Relaxed structures: P212121 BaSiO3(001) on P21/c La2SiO5(010)

5 cells of BaSiO3(001) on 2 of La2SiO5(010), with [110] along [001]; the film is strained by +1.6% and −4.7% in the plane and +1.8% along its normal. The learned potential PET-MAD placed the film on the substrate, for up to three pairs of terminations. DFT then relaxed up to 6 Å on each side of the interface, with the rest of the substrate held and the rest of the film rigid, and the same atoms of each slab alone.

The interface (30 Ba, 40 La, 190 O and 50 Si atoms), relaxed in r2SCAN+rVV10:
310
Lattice="7.0117 0 0 1.0877 17.5877 0 0 0 50.4" pbc="T T F"
O 6.731 3.738 6.761
O 3.769 12.532 6.761
O 6.83 1.078 7.548
O 3.867 9.871 7.548
O 1.026 7.808 7.558
La 5.91 8.633 7.605
O 5.076 16.602 7.558
La 2.948 17.427 7.605
La 0.918 5.48 7.809
La 4.968 14.274 7.809
Si 6.632 2.646 7.916
Si 3.67 11.44 7.916
O 5.764 6.298 7.993
O 2.802 15.091 7.993
O 3.266 5.423 8.346
O 7.315 14.217 8.346
O 5.292 2.623 8.915
O 2.33 11.416 8.915
O 0.806 3.132 8.973
O 4.856 11.926 8.973
Si 4.555 6.111 9.063
Si 1.593 14.904 9.063
La 5.159 0.142 9.241
La 2.197 8.936 9.241
O 2.796 0.94 9.362
O 6.845 9.734 9.362
O 4.349 7.703 9.476
O 1.387 16.497 9.476
La 3.096 3.392 9.755
La 7.146 12.186 9.755
O 4.907 5.214 10.363
O 1.329 5.254 10.399
O 1.945 14.008 10.363
O 5.379 14.048 10.399
La 6.537 3.397 11.121
La 3.575 12.191 11.121
La 1.575 0.075 11.306
O 6.346 0.999 11.282
O 0.948 7.767 11.258
La 5.625 8.869 11.306
O 3.384 9.793 11.282
O 4.997 16.561 11.258
O 1.717 2.571 11.733
Si 1.122 6.204 11.679
O 5.767 11.365 11.733
Si 5.171 14.997 11.679
O 4.192 3.191 11.998
O 1.23 11.985 11.998
O 6.881 5.59 12.538
O 3.919 14.383 12.538
Si 2.915 2.626 12.842
O 2.348 6.218 12.787
Si 6.964 11.42 12.842
O 6.398 15.012 12.787
O 4.709 7.8 13.205
La 2.444 8.693 13.192
O 1.747 16.594 13.205
La 6.494 17.486 13.192
O 3.111 1.05 13.25
O 7.161 9.844 13.25
La 4.545 5.372 13.411
La 1.583 14.166 13.411
O 2.676 3.582 14.113
O 6.726 12.375 14.113
O 6.182 3.582 14.152
O 3.22 12.375 14.152
La 1.04 5.372 14.853
La 5.089 14.166 14.853
O 6.617 1.05 15.014
O 3.655 9.844 15.014
O 1.203 7.8 15.059
La 5.95 8.693 15.073
O 5.253 16.594 15.059
La 2.988 17.486 15.073
Si 6.421 2.626 15.423
Si 3.459 11.42 15.423
O 5.854 6.218 15.477
O 2.892 15.012 15.477
O 3.375 5.59 15.727
O 7.425 14.383 15.727
O 0.674 3.204 16.288
O 4.724 11.998 16.288
O 5.208 2.575 16.538
O 2.246 11.369 16.538
Si 4.641 6.167 16.592
Si 1.679 14.961 16.592
La 5.111 0.101 16.943
La 2.149 8.895 16.943
O 2.846 0.994 16.956
O 4.444 7.744 17.001
O 6.896 9.788 16.956
O 1.482 16.538 17.001
La 3.01 3.422 17.162
La 7.06 12.216 17.162
O 1.373 5.212 17.902
O 4.879 5.212 17.863
O 1.917 14.006 17.863
O 5.423 14.006 17.902
La 6.516 3.422 18.604
La 3.554 12.216 18.604
La 1.605 0.101 18.823
O 6.352 0.994 18.81
O 0.938 7.744 18.765
La 5.655 8.895 18.823
O 3.39 9.788 18.81
O 4.988 16.538 18.765
O 1.702 2.575 19.228
Si 1.135 6.167 19.174
O 5.751 11.369 19.228
Si 5.185 14.961 19.174
O 4.18 3.204 19.478
O 1.218 11.998 19.478
O 6.859 5.624 20.004
O 3.913 14.385 20.033
Si 2.921 2.597 20.343
O 2.346 6.216 20.267
Si 6.97 11.4 20.34
O 6.389 15.023 20.294
O 4.698 7.806 20.703
La 2.482 8.709 20.718
La 6.504 17.51 20.716
O 3.097 1.029 20.776
La 4.526 5.377 20.844
O 7.177 9.834 20.76
O 1.743 16.58 20.763
La 1.563 14.162 20.957
O 6.241 3.523 21.466
O 2.704 3.553 21.616
O 6.737 12.355 21.61
O 3.243 12.422 21.736
La 0.986 5.366 22.198
La 5.062 14.179 22.293
O 6.72 1.087 22.543
O 1.282 7.794 22.611
O 3.817 9.936 22.564
O 5.245 16.62 22.649
La 6.016 8.637 22.685
La 2.94 17.432 22.738
Si 6.443 2.696 22.837
O 5.807 6.123 22.914
Si 3.578 11.5 23.013
O 3.248 5.655 23.084
O 2.806 14.983 23.129
O 7.299 14.347 23.231
O 0.66 3.378 23.663
O 5.098 2.567 23.755
O 4.816 12.187 23.848
Si 4.54 6.142 23.975
O 2.388 11.332 24.125
Si 1.514 14.932 24.163
La 5.126 0.299 24.393
La 2.97 3.401 24.369
O 4.427 7.705 24.366
La 2.385 8.934 24.408
O 7.099 9.644 24.482
O 2.85 1.025 24.589
La 7.149 11.98 24.598
O 1.232 16.484 24.582
O 4.6 5.052 25.134
O 1.56 13.912 25.409
Ba 3.453 12.259 26.54
O 5.73 0.558 26.716
O 2.034 3.974 26.659
O 2.877 8.935 26.782
O 6.108 12.717 26.846
Ba 1.514 1.044 26.909
O 1.027 11.002 26.873
Ba 7.164 8.169 27.015
O 4.131 14.836 26.978
Ba 6.806 15.252 27.165
O 4.922 7.277 27.437
Ba 4.688 4.708 27.552
O 7.107 5.651 27.632
Si 6.878 11.634 27.751
O 3.87 2.21 27.867
Si 1.068 4.425 27.854
Si 3.654 8.081 27.886
Si 4.864 0.981 28.001
O 2.062 16.44 27.98
Si 3.065 15.199 28.084
O 5.711 10.57 28.235
O 7.126 3.102 28.283
O 2.032 13.908 28.346
O 5.015 17.256 28.382
O 2.532 7.045 28.542
O 7.418 12.172 29.226
O 1.821 4.704 29.337
O 4.073 8.95 29.265
O 5.803 1.175 29.358
Si 5.521 9.665 29.625
O 3.783 15.318 29.601
O 6.751 8.626 29.657
Si 1.771 13.016 29.718
Si 6.876 2.389 29.777
Si 4.977 16.464 29.837
Si 2.629 6.069 29.875
O 3 12.016 29.903
O 6.323 15.618 29.974
O 4.059 5.48 30.241
O 1.167 1.64 30.288
Ba 1.986 9.66 30.626
Ba 3.492 2.607 30.697
Ba 6.436 6.119 30.655
Ba 5.329 13.13 30.699
Ba 1.59 16.659 30.732
O 6.177 3.368 30.837
O 5.396 10.487 30.988
O 1.345 13.845 31.012
O 4.51 17.417 31.025
O 1.921 6.835 31.094
O 2.675 3.38 33.071
O 5.697 6.897 33.071
O 1.708 10.415 33.071
O 4.73 13.932 33.071
O 7.752 17.45 33.071
Ba 6.993 2.768 33.43
Ba 3.003 6.285 33.43
Ba 6.026 9.803 33.43
Ba 2.036 13.32 33.43
Ba 5.058 16.838 33.43
O 4.568 1.723 34.071
O 0.579 5.24 34.071
O 3.601 8.758 34.071
O 6.623 12.275 34.071
O 2.634 15.793 34.071
Si 3.607 2.97 34.297
Si 6.63 6.488 34.297
Si 2.64 10.005 34.297
Si 5.662 13.523 34.297
Si 1.673 17.04 34.297
O 1.597 0.725 34.687
O 4.619 4.242 34.687
O 0.629 7.76 34.687
O 3.652 11.278 34.687
O 6.674 14.795 34.687
O 2.777 2.766 35.731
O 5.8 6.283 35.731
O 1.81 9.801 35.731
O 4.832 13.318 35.731
O 7.855 16.836 35.731
Si 1.666 1.575 36.122
Si 4.688 5.093 36.122
Si 0.699 8.61 36.122
Si 3.721 12.128 36.122
Si 6.743 15.645 36.122
O 0.284 2.331 36.34
O 3.306 5.848 36.34
O 6.329 9.366 36.34
O 2.339 12.883 36.34
O 5.361 16.401 36.34
Ba 4.975 1.401 37.002
Ba 0.986 4.919 37.002
Ba 4.008 8.436 37.002
Ba 7.03 11.954 37.002
Ba 3.04 15.471 37.002
O 2.223 0.732 37.352
O 5.245 4.249 37.352
O 1.255 7.767 37.352
O 4.277 11.284 37.352
O 7.3 14.802 37.352
O 5.667 0.694 39.404
O 1.678 4.212 39.404
O 4.7 7.729 39.404
O 0.711 11.247 39.404
O 3.733 14.764 39.404
Ba 1.364 1.273 39.776
Ba 4.386 4.791 39.776
Ba 7.409 8.308 39.776
Ba 3.419 11.826 39.776
Ba 6.441 15.343 39.776
O 3.777 2.335 40.515
O 6.799 5.853 40.515
O 2.81 9.37 40.515
O 5.832 12.888 40.515
O 1.843 16.406 40.515
Si 4.754 1.073 40.653
Si 0.764 4.59 40.653
Si 3.787 8.108 40.653
Si 6.809 11.625 40.653
Si 2.82 15.143 40.653
O 6.793 3.29 40.999
O 2.804 6.807 40.999
O 5.826 10.325 40.999
O 1.836 13.842 40.999
O 4.858 17.36 40.999
O 5.603 1.258 42.077
O 1.613 4.776 42.077
O 4.635 8.293 42.077
O 7.658 11.811 42.077
O 3.668 15.329 42.077
Si 6.701 2.478 42.476
Si 2.711 5.996 42.476
Si 5.734 9.513 42.476
Si 1.744 13.031 42.476
Si 4.766 16.548 42.476
O 1.062 1.69 42.671
O 4.084 5.207 42.671
O 7.106 8.725 42.671
O 3.117 12.243 42.671
O 6.139 15.76 42.671
Ba 3.405 2.6 43.293
Ba 6.427 6.117 43.293
Ba 2.438 9.635 43.293
Ba 5.46 13.152 43.293
Ba 1.47 16.67 43.293
O 6.097 3.385 43.618
O 2.107 6.903 43.618
O 5.129 10.42 43.618
O 1.14 13.938 43.618
O 4.162 17.456 43.618

The strained slab of P212121 BaSiO3(001) alone (30 Ba, 90 O and 30 Si atoms), relaxed in r2SCAN+rVV10:
150
Lattice="7.0117 0 0 1.0877 17.5877 0 0 0 30.24" pbc="T T F"
O 5.738 0.627 6.705
O 1.749 4.145 6.705
O 4.771 7.661 6.705
O 0.781 11.18 6.705
O 3.803 14.697 6.705
Ba 1.351 1.301 7.056
Ba 4.373 4.819 7.056
Ba 7.395 8.336 7.056
Ba 3.406 11.854 7.056
Ba 6.428 15.371 7.056
O 3.796 2.347 7.683
O 6.818 5.865 7.683
O 2.829 9.382 7.682
O 5.851 12.9 7.682
O 1.861 16.417 7.683
Si 4.766 1.09 7.862
Si 0.777 4.608 7.862
Si 3.799 8.125 7.862
Si 6.821 11.643 7.862
Si 2.832 15.161 7.862
O 6.753 3.333 8.255
O 2.763 6.851 8.255
O 5.785 10.368 8.254
O 1.796 13.886 8.254
O 4.818 17.403 8.254
O 5.556 1.299 9.337
O 1.566 4.817 9.337
O 4.588 8.335 9.336
O 7.61 11.852 9.336
O 3.621 15.37 9.336
Si 6.702 2.464 9.677
Si 2.712 5.982 9.677
Si 5.734 9.499 9.677
Si 1.745 13.017 9.677
Si 4.767 16.534 9.677
O 1.07 1.662 9.804
O 4.093 5.179 9.804
O 7.115 8.697 9.803
O 3.125 12.214 9.804
O 6.148 15.732 9.804
Ba 3.385 2.621 10.561
Ba 6.407 6.138 10.562
Ba 2.417 9.656 10.561
Ba 5.439 13.173 10.561
Ba 1.45 16.691 10.562
O 6.201 3.323 10.924
O 2.211 6.84 10.925
O 5.234 10.357 10.924
O 1.244 13.875 10.924
O 4.266 17.393 10.924
O 2.675 3.377 12.981
O 5.698 6.895 12.981
O 1.708 10.412 12.981
O 4.731 13.93 12.981
O 7.753 17.447 12.981
Ba 6.994 2.765 13.34
Ba 3.004 6.283 13.34
Ba 6.026 9.8 13.34
Ba 2.037 13.318 13.34
Ba 5.059 16.835 13.34
O 4.569 1.72 13.981
O 0.579 5.238 13.981
O 3.602 8.755 13.981
O 6.624 12.273 13.981
O 2.634 15.79 13.981
Si 3.608 2.968 14.207
Si 6.63 6.485 14.207
Si 2.641 10.003 14.207
Si 5.663 13.52 14.207
Si 1.673 17.038 14.207
O 1.597 0.722 14.597
O 4.62 4.24 14.597
O 0.63 7.757 14.597
O 3.652 11.275 14.597
O 6.674 14.792 14.597
O 2.778 2.763 15.641
O 5.8 6.28 15.641
O 1.811 9.798 15.641
O 4.833 13.316 15.641
O 7.855 16.833 15.641
Si 1.667 1.573 16.032
Si 4.689 5.09 16.032
Si 0.7 8.608 16.032
Si 3.722 12.125 16.032
Si 6.744 15.643 16.032
O 0.285 2.328 16.25
O 3.307 5.846 16.25
O 6.329 9.363 16.25
O 2.34 12.881 16.25
O 5.362 16.398 16.25
Ba 4.976 1.398 16.912
Ba 0.986 4.916 16.912
Ba 4.008 8.434 16.912
Ba 7.03 11.951 16.912
Ba 3.041 15.469 16.912
O 2.223 0.729 17.262
O 5.245 4.247 17.262
O 1.256 7.764 17.262
O 4.278 11.282 17.262
O 7.3 14.799 17.262
O 5.668 0.691 19.314
O 1.678 4.209 19.314
O 4.701 7.727 19.314
O 0.711 11.244 19.314
O 3.733 14.762 19.314
Ba 1.365 1.271 19.686
Ba 4.387 4.788 19.686
Ba 7.409 8.306 19.686
Ba 3.42 11.823 19.686
Ba 6.442 15.341 19.686
O 3.778 2.333 20.425
O 6.8 5.85 20.425
O 2.811 9.368 20.425
O 5.833 12.885 20.425
O 1.843 16.403 20.425
Si 4.755 1.07 20.563
Si 0.765 4.588 20.563
Si 3.787 8.105 20.563
Si 6.809 11.623 20.563
Si 2.82 15.14 20.563
O 6.793 3.287 20.908
O 2.804 6.805 20.908
O 5.826 10.322 20.908
O 1.837 13.84 20.908
O 4.859 17.357 20.908
O 5.603 1.256 21.987
O 1.614 4.773 21.987
O 4.636 8.291 21.987
O 7.658 11.808 21.987
O 3.669 15.326 21.987
Si 6.701 2.476 22.386
Si 2.712 5.993 22.386
Si 5.734 9.511 22.386
Si 1.745 13.028 22.386
Si 4.767 16.546 22.386
O 1.062 1.687 22.58
O 4.085 5.205 22.58
O 7.107 8.723 22.58
O 3.118 12.24 22.58
O 6.14 15.758 22.58
Ba 3.405 2.597 23.203
Ba 6.428 6.115 23.203
Ba 2.438 9.632 23.203
Ba 5.46 13.15 23.203
Ba 1.471 16.667 23.203
O 6.097 3.383 23.528
O 2.108 6.9 23.528
O 5.13 10.418 23.528
O 1.141 13.935 23.528
O 4.163 17.453 23.528
